Relaxed structures from a DFT study of the gas-phase reaction Al(CH3CH(CH3)O)(CH3)2 + B(OH)(OSiH3)2 → Al(OB(OSiH3)2)(CH3CH(CH3)O)(CH3) + CH4; second reactant: a molecular model of boron's hydroxyl, surface modeled: silica

They can include metastable forms and fragments. Learned potentials proposed many of the starting structures.

A free molecule (1 B, 7 H, 3 O and 2 Si atoms, singlet), relaxed in ωB97X-D3(BJ):
13
pbc="F F F"
O -0.349 -1.262 1.636
H -0.278 -2.222 1.617
B -0.065 -0.69 0.423
O 0.277 -1.461 -0.655
Si 0.648 -0.925 -2.181
H 0.944 -2.133 -2.988
H -0.503 -0.198 -2.77
H 1.838 -0.04 -2.145
O -0.127 0.672 0.303
Si -0.514 1.804 1.45
H 0.447 1.745 2.579
H -0.424 3.124 0.782
H -1.893 1.584 1.949

A free molecule (1 Al, 1 B, 4 C, 16 H, 4 O and 2 Si atoms, singlet), relaxed in ωB97X-D3(BJ):
28
pbc="F F F"
Al -0.768 1.18 0.663
C -1.302 2.422 2.049
H -2.335 2.775 1.894
H -0.657 3.317 2.053
H -1.257 1.968 3.052
C 0.9 0.252 -2.166
H 1.784 0.794 -1.794
H 0.729 -0.629 -1.523
H 1.125 -0.117 -3.179
C -0.325 1.166 -2.172
H -0.132 1.985 -2.892
C -1.583 0.423 -2.615
H -2.447 1.106 -2.617
H -1.799 -0.407 -1.923
H -1.466 0.01 -3.63
O -0.52 1.767 -0.911
O -1.208 -0.567 0.825
B 0.02 -0.947 1.173
O 0.539 -2.174 1.433
Si -0.283 -3.621 1.346
H 0.702 -4.674 1.682
H -1.398 -3.63 2.321
H -0.799 -3.822 -0.029
O 0.893 0.199 1.243
Si 2.558 0.278 1.398
H 2.912 1.698 1.179
H 3.184 -0.592 0.378
H 2.934 -0.16 2.76

The reactants' complex (1 Al, 1 B, 5 C, 20 H, 4 O and 2 Si atoms, singlet), relaxed in ωB97X-D3(BJ):
33
pbc="F F F"
Al -0.799 1.423 0.84
C 0.028 1.937 2.531
H -0.68 2.443 3.21
H 0.861 2.645 2.368
H 0.443 1.068 3.069
C -1.638 2.687 -0.38
H -2.031 2.192 -1.283
H -2.481 3.219 0.094
H -0.925 3.462 -0.715
C 1.632 1.195 -1.599
H 0.809 1.301 -2.321
H 1.681 2.111 -0.987
H 2.579 1.107 -2.153
C 1.422 -0.023 -0.713
H 1.349 -0.929 -1.336
C 2.518 -0.195 0.331
H 3.49 -0.348 -0.161
H 2.308 -1.058 0.978
H 2.585 0.703 0.965
O 0.149 0.117 -0.061
O -1.8 -0.168 1.018
H -2.02 -0.528 1.884
B -0.748 -1.07 0.311
O -0.158 -1.941 1.255
Si 0.206 -3.519 0.976
H 0.94 -4.004 2.172
H -1.009 -4.351 0.785
H 1.087 -3.665 -0.214
O -1.255 -1.725 -0.834
Si -1.971 -1.148 -2.186
H -1.015 -0.335 -2.988
H -2.41 -2.309 -2.997
H -3.145 -0.296 -1.861
